Relaxed structures from a DFT study of S on Mo's site in free-standing monolayer 2H-MoS2

They can include metastable forms and reference structures, such as a clean host or a free molecule. Learned potentials proposed many of the starting structures, and made any amorphous part.

A slab (Mo35S73), relaxed in rev-vdW-DF2:
108
Lattice="19.0201 0 0 -9.5101 16.4719 0 0 0 19" pbc="T T F"
S 3.191 1.843 7.929
S 6.356 1.838 7.931
S 9.518 1.833 7.932
S 12.68 1.829 7.931
S 15.855 1.816 7.943
S -0.029 1.94 7.931
S -1.593 4.627 7.928
S 1.599 4.616 7.924
S 4.77 4.586 7.931
S 7.936 4.582 7.931
S 11.1 4.578 7.931
S 14.266 4.577 7.934
S -3.173 7.334 7.927
S 0.002 7.338 7.929
S 3.174 7.33 7.929
S 6.347 7.326 7.932
S 9.515 7.324 7.931
S 12.682 7.322 7.931
S -4.745 10.057 7.927
S -1.584 10.067 7.929
S 1.579 10.066 7.928
S 4.742 10.058 7.927
S 7.924 10.067 7.931
S 11.097 10.066 7.934
S -6.3 12.779 7.928
S -3.154 12.805 7.929
S -0.003 12.806 7.928
S 3.149 12.799 7.926
S 6.3 12.78 7.929
S 9.5 12.822 7.943
S -7.846 15.478 7.931
S -4.713 15.549 7.924
S 4.708 15.538 7.929
S -1.575 15.556 7.929
S 1.571 15.55 7.927
S 7.845 15.51 7.957
Mo 6.36 0.003 9.5
Mo 9.51 0 9.5
S 0.668 0.384 9.502
Mo 11.1 2.749 9.499
Mo 14.267 2.741 9.499
Mo -1.616 2.812 9.5
Mo 1.601 2.818 9.5
Mo 4.777 2.758 9.5
Mo 7.937 2.752 9.5
Mo -3.177 5.517 9.5
Mo 0.008 5.518 9.5
Mo 3.183 5.507 9.5
Mo 6.351 5.498 9.5
Mo 9.517 5.495 9.5
Mo 12.683 5.493 9.5
Mo -4.752 8.238 9.5
Mo -1.586 8.243 9.5
Mo 1.586 8.243 9.5
Mo 4.755 8.236 9.5
Mo 7.931 8.238 9.499
Mo 11.098 8.237 9.5
Mo -6.321 10.963 9.5
Mo -3.165 10.977 9.5
Mo -0.004 10.979 9.5
Mo 3.158 10.974 9.499
Mo 6.321 10.959 9.499
Mo 9.507 10.984 9.499
Mo -7.884 13.666 9.5
Mo -4.728 13.72 9.5
Mo -1.579 13.724 9.5
Mo 1.573 13.72 9.499
Mo 4.721 13.707 9.499
Mo 7.869 13.72 9.498
Mo -6.269 16.45 9.5
Mo 6.307 16.426 9.498
Mo 3.142 16.466 9.499
S 7.847 15.512 11.037
S 3.192 1.843 11.071
S 6.357 1.838 11.068
S 9.518 1.833 11.068
S 12.68 1.829 11.067
S 15.854 1.815 11.055
S -0.029 1.94 11.07
S -1.593 4.627 11.072
S 1.599 4.617 11.076
S 4.77 4.586 11.068
S 7.936 4.582 11.068
S 11.1 4.578 11.068
S 14.266 4.577 11.065
S -3.173 7.334 11.072
S 0.002 7.338 11.071
S 3.174 7.331 11.07
S 6.347 7.326 11.068
S 9.515 7.324 11.068
S 12.681 7.321 11.068
S -4.745 10.057 11.072
S -1.584 10.067 11.071
S 1.579 10.066 11.071
S 4.742 10.058 11.071
S 7.924 10.067 11.067
S 11.097 10.066 11.065
S -6.3 12.779 11.072
S -3.154 12.805 11.071
S -0.003 12.806 11.071
S 3.149 12.799 11.072
S 6.301 12.781 11.069
S 9.499 12.822 11.055
S -7.845 15.478 11.07
S -4.712 15.549 11.076
S 4.709 15.538 11.069
S -1.574 15.556 11.07
S 1.572 15.55 11.071

A slab (Mo80S163), relaxed in r2SCAN+rVV10:
243
Lattice="28.5506 0 0 -14.2753 24.7256 0 0 0 19" pbc="T T F"
S 3.199 1.847 7.941
S 6.366 1.841 7.944
S 9.531 1.837 7.943
S 12.697 1.834 7.943
S 15.863 1.833 7.944
S 19.031 1.831 7.945
S 22.2 1.828 7.945
S -1.595 4.639 7.943
S 1.603 4.624 7.938
S 4.777 4.592 7.944
S 7.945 4.587 7.944
S 11.113 4.584 7.943
S 14.282 4.582 7.943
S 17.45 4.58 7.944
S 20.62 4.58 7.944
S 23.791 4.583 7.947
S 3.184 7.345 7.944
S 6.356 7.336 7.943
S 9.527 7.332 7.943
S 12.696 7.33 7.943
S 15.866 7.329 7.943
S 19.035 7.328 7.944
S 22.204 7.33 7.944
S -3.18 7.353 7.941
S 0.004 7.354 7.943
S -4.762 10.083 7.942
S -1.587 10.086 7.943
S 1.589 10.085 7.942
S 4.764 10.081 7.943
S 7.937 10.078 7.943
S 11.109 10.077 7.943
S 14.28 10.076 7.943
S 17.45 10.075 7.943
S 20.62 10.075 7.943
S -6.344 12.821 7.942
S -3.173 12.825 7.942
S -0.001 12.825 7.943
S 3.171 12.823 7.943
S 6.344 12.821 7.943
S 9.519 12.822 7.944
S 12.692 12.822 7.944
S 15.864 12.821 7.944
S 19.035 12.819 7.943
S -7.924 15.56 7.942
S -4.755 15.565 7.942
S -1.587 15.567 7.943
S 1.581 15.566 7.943
S 4.75 15.563 7.942
S 7.921 15.56 7.942
S 11.101 15.566 7.945
S 14.276 15.567 7.944
S 17.451 15.564 7.944
S -9.498 18.296 7.941
S -6.334 18.308 7.942
S -3.169 18.312 7.943
S -0.005 18.312 7.943
S 3.16 18.308 7.942
S 6.325 18.303 7.942
S 9.493 18.296 7.941
S 12.683 18.312 7.945
S 15.864 18.312 7.947
S -11.056 21.025 7.943
S 7.895 21.042 7.939
S 11.051 21.023 7.943
S -7.905 21.052 7.943
S -4.746 21.059 7.942
S -1.585 21.06 7.943
S 1.577 21.058 7.942
S 4.738 21.052 7.942
S -9.469 23.802 7.938
S -6.322 23.81 7.943
S -3.163 23.811 7.943
S 0 23.809 7.943
S 3.161 23.806 7.942
S 6.316 23.798 7.941
S 9.456 23.785 7.943
S 25.384 1.813 7.959
S -0.03 1.937 7.95
S 14.262 21.076 7.959
S -12.614 23.732 7.951
S 12.592 23.753 7.965
Mo 6.373 0.004 9.5
Mo 9.532 0.004 9.5
Mo 12.694 0.002 9.5
Mo 15.857 0 9.5
S 0.676 0.389 9.502
Mo 17.447 2.749 9.5
Mo 20.617 2.748 9.499
Mo 23.792 2.743 9.499
Mo -1.613 2.82 9.5
Mo 1.604 2.822 9.5
Mo 4.785 2.763 9.5
Mo 7.948 2.755 9.5
Mo 11.113 2.753 9.5
Mo 14.28 2.75 9.5
Mo -3.183 5.53 9.5
Mo 0.01 5.531 9.5
Mo 3.19 5.517 9.5
Mo 6.36 5.506 9.5
Mo 9.529 5.501 9.5
Mo 12.697 5.499 9.5
Mo 15.866 5.497 9.5
Mo 19.035 5.497 9.5
Mo 22.204 5.498 9.5
Mo 7.94 8.248 9.5
Mo 11.111 8.247 9.5
Mo 14.281 8.245 9.5
Mo 17.45 8.244 9.5
Mo 20.619 8.245 9.5
Mo -4.765 8.256 9.5
Mo -1.588 8.26 9.5
Mo 1.593 8.26 9.5
Mo 4.77 8.253 9.5
Mo -6.346 10.993 9.5
Mo -3.174 10.997 9.5
Mo 0.001 10.997 9.5
Mo 3.175 10.995 9.5
Mo 6.349 10.992 9.5
Mo 9.522 10.992 9.5
Mo 12.694 10.991 9.5
Mo 15.865 10.99 9.5
Mo 19.035 10.99 9.5
Mo -7.928 13.733 9.5
Mo -4.758 13.737 9.5
Mo -1.587 13.738 9.5
Mo 1.584 13.737 9.5
Mo 4.756 13.734 9.5
Mo 7.928 13.733 9.5
Mo 11.104 13.735 9.5
Mo 14.278 13.736 9.5
Mo 17.45 13.734 9.5
Mo -9.506 16.472 9.5
Mo -6.339 16.478 9.5
Mo -3.171 16.482 9.5
Mo -0.004 16.482 9.5
Mo 3.164 16.479 9.5
Mo 6.333 16.474 9.5
Mo 9.505 16.471 9.5
Mo 12.688 16.48 9.5
Mo 15.864 16.48 9.5
Mo -11.077 19.204 9.5
Mo -7.916 19.22 9.5
Mo -4.752 19.227 9.5
Mo -1.587 19.229 9.5
Mo 1.578 19.227 9.5
Mo 4.742 19.221 9.5
Mo 7.906 19.214 9.499
Mo 11.074 19.201 9.499
Mo 14.271 19.232 9.499
Mo -12.641 21.918 9.5
Mo -9.481 21.969 9.5
Mo -6.326 21.976 9.5
Mo -3.166 21.978 9.5
Mo -0.003 21.977 9.5
Mo 3.159 21.973 9.5
Mo 6.318 21.965 9.499
Mo 9.469 21.95 9.499
Mo 12.621 21.967 9.498
Mo -11.029 24.704 9.5
Mo 4.742 24.721 9.5
Mo 7.891 24.716 9.499
Mo 11.06 24.671 9.498
S 25.383 1.812 11.039
S 14.261 21.076 11.039
S 12.594 23.755 11.03
S 3.199 1.847 11.06
S 6.366 1.841 11.055
S 9.531 1.837 11.056
S 12.697 1.834 11.056
S 15.863 1.833 11.055
S 19.031 1.831 11.054
S 22.2 1.828 11.053
S -0.03 1.938 11.051
S -1.595 4.639 11.057
S 1.603 4.625 11.062
S 4.777 4.593 11.055
S 7.946 4.587 11.056
S 11.113 4.584 11.056
S 14.282 4.582 11.056
S 17.45 4.58 11.055
S 20.62 4.58 11.055
S 23.791 4.582 11.052
S 3.184 7.346 11.056
S 6.356 7.336 11.056
S 9.527 7.332 11.056
S 12.696 7.33 11.056
S 15.866 7.329 11.056
S 19.035 7.328 11.055
S 22.204 7.33 11.055
S -3.18 7.353 11.058
S 0.004 7.354 11.057
S -4.762 10.083 11.057
S -1.587 10.086 11.056
S 1.589 10.086 11.057
S 4.764 10.081 11.056
S 7.937 10.078 11.056
S 11.109 10.077 11.056
S 14.28 10.076 11.056
S 17.45 10.075 11.056
S 20.62 10.075 11.056
S -6.344 12.821 11.057
S -3.173 12.825 11.057
S -0.001 12.825 11.056
S 3.171 12.823 11.056
S 6.344 12.821 11.056
S 9.519 12.822 11.055
S 12.692 12.822 11.055
S 15.864 12.821 11.055
S 19.035 12.819 11.056
S -7.924 15.56 11.057
S -4.755 15.565 11.057
S -1.587 15.567 11.056
S 1.581 15.566 11.056
S 4.75 15.563 11.057
S 7.921 15.56 11.057
S 11.101 15.566 11.054
S 14.276 15.567 11.055
S 17.451 15.564 11.055
S -9.498 18.295 11.058
S -6.334 18.308 11.057
S -3.169 18.312 11.056
S -0.005 18.312 11.056
S 3.16 18.308 11.057
S 6.325 18.303 11.057
S 9.493 18.296 11.058
S 12.683 18.312 11.053
S 15.864 18.312 11.052
S -11.056 21.025 11.057
S 7.895 21.042 11.059
S 11.052 21.023 11.054
S -7.904 21.052 11.057
S -4.746 21.059 11.057
S -1.585 21.06 11.056
S 1.577 21.058 11.057
S 4.738 21.052 11.057
S -12.613 23.731 11.05
S -9.469 23.801 11.062
S -6.322 23.81 11.056
S -3.163 23.811 11.056
S 0 23.809 11.056
S 3.161 23.806 11.057
S 6.316 23.798 11.058
S 9.457 23.785 11.054

A slab (Mo35S73, charge -1, net moment 1 μB), relaxed in rev-vdW-DF2:
108
Lattice="19.0201 0 0 -9.5101 16.4719 0 0 0 19" pbc="T T F"
S 3.179 1.835 7.932
S 6.35 1.835 7.931
S 9.517 1.832 7.931
S 12.684 1.827 7.932
S 15.857 1.812 7.945
S -0.029 1.924 7.914
S -1.589 4.621 7.921
S 1.592 4.611 7.928
S 4.763 4.581 7.932
S 7.933 4.58 7.931
S 11.102 4.578 7.932
S 14.272 4.577 7.935
S -3.17 7.333 7.928
S 0.001 7.338 7.928
S 3.171 7.329 7.93
S 6.344 7.325 7.932
S 9.516 7.325 7.931
S 12.685 7.323 7.931
S -4.744 10.06 7.927
S -1.583 10.067 7.928
S 1.579 10.066 7.928
S 4.743 10.061 7.927
S 7.924 10.07 7.932
S 11.1 10.071 7.933
S -6.303 12.786 7.92
S -3.155 12.804 7.927
S -0.003 12.806 7.927
S 3.151 12.801 7.926
S 6.31 12.791 7.93
S 9.497 12.824 7.942
S -7.862 15.487 7.915
S -4.721 15.546 7.926
S 1.575 15.549 7.927
S 4.722 15.54 7.93
S 7.851 15.514 7.935
S -1.577 15.554 7.929
Mo 6.356 0 9.499
S 0.646 0.372 9.5
Mo 7.933 2.749 9.498
Mo 11.1 2.747 9.498
Mo 14.269 2.742 9.499
Mo -1.616 2.816 9.501
Mo 1.587 2.809 9.5
Mo 4.769 2.753 9.499
Mo -3.168 5.516 9.5
Mo 0.004 5.518 9.5
Mo 3.178 5.505 9.5
Mo 6.347 5.496 9.498
Mo 9.517 5.495 9.498
Mo 12.686 5.494 9.499
Mo -4.749 8.239 9.499
Mo -1.585 8.245 9.499
Mo 1.584 8.243 9.499
Mo 4.753 8.237 9.498
Mo 7.929 8.239 9.498
Mo 11.101 8.239 9.498
Mo -6.318 10.971 9.498
Mo -3.163 10.977 9.499
Mo -0.003 10.98 9.498
Mo 3.158 10.975 9.498
Mo 6.32 10.965 9.498
Mo 9.509 10.985 9.498
Mo -7.882 13.664 9.499
Mo -4.73 13.717 9.499
Mo -1.579 13.723 9.498
Mo 1.573 13.719 9.498
Mo 4.724 13.709 9.498
Mo 7.884 13.72 9.498
Mo -6.283 16.441 9.499
Mo 6.314 16.437 9.498
Mo 0 16.47 9.498
Mo 3.147 16.462 9.498
S 3.18 1.835 11.068
S 6.35 1.835 11.066
S 9.517 1.832 11.065
S 12.683 1.827 11.065
S 15.855 1.811 11.054
S -0.028 1.922 11.086
S -1.589 4.622 11.08
S 1.593 4.611 11.073
S 4.764 4.582 11.066
S 7.934 4.58 11.065
S 11.102 4.578 11.065
S 14.271 4.577 11.064
S -3.17 7.334 11.071
S 0.001 7.339 11.071
S 3.172 7.33 11.068
S 6.345 7.326 11.065
S 9.516 7.326 11.064
S 12.684 7.323 11.066
S -4.745 10.06 11.07
S -1.583 10.068 11.07
S 1.579 10.067 11.069
S 4.744 10.061 11.069
S 7.924 10.07 11.064
S 11.099 10.07 11.062
S -6.303 12.786 11.078
S -3.155 12.804 11.069
S -0.002 12.807 11.069
S 3.151 12.801 11.07
S 6.31 12.791 11.065
S 9.496 12.824 11.054
S -7.863 15.487 11.082
S -4.721 15.546 11.072
S 1.575 15.549 11.069
S 4.722 15.54 11.066
S 7.851 15.513 11.062
S -1.576 15.554 11.067

A slab (Mo80S163, charge -1, net moment 1 μB), relaxed in r2SCAN+rVV10:
243
Lattice="28.5506 0 0 -14.2753 24.7256 0 0 0 19" pbc="T T F"
S 3.188 1.841 7.942
S 6.358 1.837 7.944
S 9.527 1.834 7.943
S 12.695 1.833 7.943
S 15.864 1.831 7.943
S 19.033 1.828 7.944
S 22.206 1.826 7.946
S -0.024 1.921 7.93
S -1.589 4.631 7.936
S 1.596 4.619 7.942
S 4.769 4.588 7.944
S 7.94 4.584 7.943
S 11.111 4.583 7.943
S 14.281 4.581 7.943
S 17.453 4.579 7.943
S 20.625 4.578 7.944
S 23.799 4.58 7.948
S -3.175 7.349 7.942
S 3.179 7.343 7.943
S 6.352 7.333 7.943
S 9.524 7.331 7.943
S 12.696 7.33 7.943
S 15.867 7.328 7.943
S 19.038 7.327 7.943
S 22.209 7.329 7.943
S 0.003 7.354 7.942
S -4.759 10.083 7.942
S -1.587 10.088 7.941
S 1.588 10.086 7.942
S 4.762 10.081 7.942
S 7.935 10.078 7.943
S 11.108 10.078 7.943
S 14.28 10.077 7.943
S 17.451 10.075 7.943
S 20.622 10.075 7.943
S -6.342 12.822 7.942
S -3.172 12.825 7.941
S -0.002 12.826 7.941
S 3.17 12.823 7.942
S 6.342 12.821 7.942
S 9.517 12.823 7.943
S 12.692 12.825 7.943
S 15.864 12.824 7.943
S 19.037 12.821 7.943
S -7.923 15.563 7.942
S -4.754 15.566 7.941
S -1.587 15.568 7.941
S 1.58 15.566 7.941
S 4.749 15.563 7.942
S 7.92 15.561 7.942
S 11.1 15.569 7.944
S 14.277 15.572 7.944
S 17.451 15.569 7.944
S -9.498 18.301 7.941
S -6.333 18.308 7.942
S -3.169 18.311 7.941
S -0.005 18.311 7.941
S 3.16 18.308 7.941
S 6.324 18.303 7.941
S 9.493 18.3 7.94
S 12.683 18.317 7.945
S 15.866 18.32 7.946
S -11.059 21.034 7.934
S 7.897 21.043 7.938
S 11.058 21.032 7.943
S -7.905 21.051 7.941
S -4.747 21.057 7.941
S -1.585 21.059 7.942
S 1.577 21.057 7.942
S 4.738 21.051 7.941
S -12.625 23.745 7.93
S -9.478 23.799 7.94
S -6.326 23.807 7.942
S -3.164 23.809 7.942
S -0.001 23.808 7.942
S 3.162 23.804 7.942
S 6.32 23.797 7.94
S 9.468 23.786 7.944
S 12.594 23.755 7.945
S 25.386 1.807 7.96
S 14.257 21.08 7.958
Mo 6.369 0 9.499
Mo 9.53 0.002 9.498
Mo 12.693 0 9.499
Mo 15.857 -0.002 9.499
S 0.658 0.381 9.501
Mo 14.28 2.749 9.499
Mo 17.449 2.747 9.499
Mo 20.62 2.745 9.498
Mo 23.795 2.742 9.499
Mo -1.613 2.821 9.501
Mo 1.592 2.813 9.5
Mo 4.777 2.758 9.499
Mo 7.943 2.752 9.498
Mo 11.111 2.75 9.499
Mo -3.173 5.526 9.5
Mo 0.006 5.531 9.501
Mo 3.185 5.516 9.5
Mo 6.355 5.503 9.499
Mo 9.525 5.5 9.498
Mo 12.696 5.498 9.499
Mo 15.867 5.496 9.499
Mo 19.038 5.496 9.499
Mo 22.21 5.497 9.499
Mo 7.937 8.247 9.499
Mo 11.109 8.246 9.499
Mo 14.281 8.245 9.499
Mo 17.452 8.244 9.499
Mo 20.623 8.245 9.499
Mo -4.76 8.256 9.499
Mo -1.587 8.262 9.499
Mo 1.591 8.261 9.499
Mo 4.766 8.252 9.499
Mo -6.344 10.994 9.499
Mo -3.173 10.999 9.499
Mo 0 10.999 9.499
Mo 3.174 10.996 9.499
Mo 6.347 10.992 9.499
Mo 9.52 10.992 9.499
Mo 12.693 10.993 9.499
Mo 15.866 10.992 9.499
Mo 19.037 10.991 9.499
Mo -7.926 13.735 9.499
Mo -4.756 13.738 9.499
Mo -1.587 13.739 9.499
Mo 1.583 13.738 9.499
Mo 4.754 13.735 9.499
Mo 7.927 13.734 9.499
Mo 11.103 13.738 9.499
Mo 14.278 13.739 9.499
Mo 17.451 13.737 9.499
Mo -9.505 16.476 9.499
Mo -6.337 16.479 9.499
Mo -3.17 16.482 9.499
Mo -0.004 16.482 9.499
Mo 3.163 16.479 9.499
Mo 6.331 16.475 9.499
Mo 9.503 16.474 9.499
Mo 12.687 16.484 9.498
Mo 15.866 16.486 9.498
Mo -11.076 19.215 9.499
Mo -7.914 19.22 9.499
Mo -4.75 19.226 9.499
Mo -1.586 19.228 9.499
Mo 1.577 19.226 9.499
Mo 4.74 19.221 9.499
Mo 7.904 19.215 9.498
Mo 11.072 19.207 9.498
Mo 14.272 19.235 9.498
Mo -12.64 21.918 9.499
Mo -9.483 21.966 9.499
Mo -6.326 21.973 9.498
Mo -3.166 21.976 9.499
Mo -0.004 21.975 9.499
Mo 3.158 21.971 9.499
Mo 6.317 21.964 9.498
Mo 9.471 21.952 9.498
Mo 12.631 21.967 9.498
Mo -11.044 24.698 9.5
Mo 4.744 24.719 9.499
Mo 7.895 24.711 9.498
Mo 11.065 24.68 9.499
S 25.384 1.806 11.04
S 14.257 21.079 11.039
S 3.189 1.841 11.058
S 6.359 1.837 11.054
S 9.527 1.834 11.054
S 12.695 1.833 11.054
S 15.864 1.831 11.054
S 19.033 1.828 11.053
S 22.205 1.825 11.052
S -0.023 1.919 11.07
S -1.59 4.632 11.066
S 1.597 4.619 11.059
S 4.77 4.588 11.055
S 7.941 4.585 11.054
S 11.111 4.583 11.054
S 14.281 4.581 11.054
S 17.453 4.579 11.054
S 20.624 4.578 11.053
S 23.798 4.58 11.051
S 3.18 7.344 11.055
S 6.352 7.334 11.054
S 9.524 7.331 11.054
S 12.696 7.33 11.054
S 15.867 7.328 11.054
S 19.038 7.327 11.054
S 22.209 7.329 11.054
S -3.176 7.35 11.057
S 0.003 7.355 11.058
S -4.759 10.083 11.055
S -1.587 10.088 11.056
S 1.588 10.086 11.056
S 4.762 10.081 11.055
S 7.935 10.078 11.054
S 11.108 10.078 11.054
S 14.28 10.077 11.054
S 17.451 10.075 11.054
S 20.622 10.075 11.054
S -6.342 12.822 11.055
S -3.172 12.825 11.056
S -0.002 12.826 11.056
S 3.17 12.823 11.055
S 6.342 12.821 11.055
S 9.517 12.823 11.054
S 12.692 12.825 11.054
S 15.864 12.824 11.054
S 19.037 12.821 11.054
S -7.923 15.563 11.055
S -4.754 15.566 11.056
S -1.587 15.568 11.056
S 1.58 15.566 11.056
S 4.749 15.563 11.055
S 7.92 15.561 11.055
S 11.1 15.569 11.053
S 14.277 15.572 11.053
S 17.451 15.569 11.054
S -9.499 18.301 11.057
S -6.333 18.308 11.056
S -3.169 18.311 11.056
S -0.005 18.311 11.056
S 3.16 18.308 11.056
S 6.324 18.303 11.056
S 9.493 18.3 11.057
S 12.683 18.317 11.051
S 15.865 18.319 11.05
S -11.059 21.033 11.064
S 7.897 21.043 11.058
S 11.058 21.032 11.053
S -7.905 21.051 11.056
S -4.747 21.058 11.056
S -1.585 21.059 11.055
S 1.577 21.057 11.055
S 4.738 21.051 11.056
S -12.626 23.745 11.068
S -9.477 23.798 11.058
S -6.325 23.807 11.054
S -3.164 23.809 11.055
S -0.001 23.808 11.055
S 3.162 23.804 11.055
S 6.32 23.796 11.056
S 9.468 23.786 11.053
S 12.595 23.754 11.052

A slab (Mo35S73, charge -2), relaxed in rev-vdW-DF2:
108
Lattice="19.0201 0 0 -9.5101 16.4719 0 0 0 19" pbc="T T F"
S 3.166 1.828 7.934
S 6.343 1.831 7.934
S 9.515 1.83 7.933
S 12.686 1.826 7.934
S 15.856 1.812 7.945
S -0.035 1.906 7.909
S -1.587 4.62 7.91
S 1.586 4.605 7.93
S 4.757 4.577 7.934
S 7.93 4.578 7.933
S 11.103 4.577 7.934
S 14.275 4.578 7.935
S -3.167 7.334 7.929
S -0.001 7.337 7.928
S 3.169 7.328 7.931
S 6.342 7.325 7.933
S 9.516 7.327 7.934
S 12.686 7.325 7.932
S -4.743 10.062 7.929
S -1.582 10.068 7.928
S 1.579 10.066 7.928
S 4.744 10.064 7.929
S 7.925 10.073 7.934
S 11.103 10.074 7.935
S -6.303 12.788 7.91
S -3.157 12.803 7.928
S -0.003 12.806 7.928
S 3.151 12.8 7.925
S 6.318 12.804 7.934
S 9.497 12.825 7.945
S -7.878 15.49 7.909
S -4.729 15.543 7.929
S 1.579 15.548 7.929
S 4.738 15.542 7.933
S 7.856 15.517 7.91
S -1.579 15.552 7.931
S 0.62 0.358 9.503
Mo 4.76 2.748 9.5
Mo 7.929 2.746 9.499
Mo 11.099 2.745 9.499
Mo 14.271 2.744 9.499
Mo -1.62 2.827 9.5
Mo 1.574 2.802 9.5
Mo -3.159 5.516 9.5
Mo -0.002 5.517 9.5
Mo 3.173 5.503 9.5
Mo 6.343 5.493 9.5
Mo 9.516 5.494 9.499
Mo 12.688 5.495 9.499
Mo -4.747 8.241 9.499
Mo -1.584 8.246 9.499
Mo 1.582 8.243 9.499
Mo 4.752 8.237 9.499
Mo 7.927 8.239 9.499
Mo 11.103 8.241 9.499
Mo -6.313 10.979 9.499
Mo -3.161 10.977 9.499
Mo -0.003 10.98 9.499
Mo 3.156 10.975 9.499
Mo 6.32 10.972 9.498
Mo 9.512 10.987 9.499
Mo -7.873 13.656 9.5
Mo -4.734 13.712 9.5
Mo -1.58 13.72 9.499
Mo 1.573 13.717 9.498
Mo 4.724 13.708 9.498
Mo 7.898 13.719 9.498
Mo -6.297 16.434 9.5
Mo -3.158 16.469 9.5
Mo 0 16.468 9.499
Mo 3.152 16.459 9.498
Mo 6.32 16.452 9.498
S 3.167 1.828 11.067
S 6.344 1.831 11.066
S 9.515 1.83 11.065
S 12.686 1.826 11.063
S 15.855 1.811 11.053
S -0.035 1.904 11.091
S -1.588 4.62 11.089
S 1.585 4.606 11.071
S 4.758 4.578 11.066
S 7.931 4.579 11.065
S 11.103 4.577 11.064
S 14.275 4.578 11.063
S -3.168 7.334 11.07
S -0.001 7.337 11.071
S 3.169 7.329 11.068
S 6.342 7.325 11.065
S 9.516 7.327 11.064
S 12.686 7.324 11.066
S -4.743 10.062 11.07
S -1.582 10.068 11.071
S 1.579 10.067 11.07
S 4.745 10.065 11.069
S 7.924 10.073 11.063
S 11.102 10.074 11.063
S -6.304 12.788 11.089
S -3.157 12.803 11.071
S -0.003 12.806 11.07
S 3.151 12.8 11.071
S 6.318 12.804 11.063
S 9.496 12.825 11.053
S -7.879 15.489 11.091
S -4.729 15.542 11.071
S 1.579 15.548 11.068
S 4.738 15.541 11.063
S 7.856 15.517 11.086
S -1.578 15.552 11.068
